Relaxed surfaces of ThNBr (P4/nmm)

Miller indices refer to the conventional cell with roughly a = 4.1 Å, c = 7.6 Å. A slab's termination, or an adsorbate's site, needn't be the most stable one. Unless it was free, the lattice is the bulk crystal's, which may come from another functional.

A (001) slab (4 Br, 4 N and 4 Th atoms), relaxed in r2SCAN:
12
Lattice="4.0714 0 0 0 4.0714 0 0 0 29.4897" pbc="T T F"
Br 3.054 3.054 7.741
Th 1.018 1.018 9.488
N 3.054 1.018 10.643
N 1.018 3.054 10.643
Th 3.054 3.054 11.802
Br 1.018 1.018 13.507
Br 3.054 3.054 15.983
Th 1.018 1.018 17.688
N 3.054 1.018 18.846
N 1.018 3.054 18.846
Th 3.054 3.054 20.002
Br 1.018 1.018 21.749
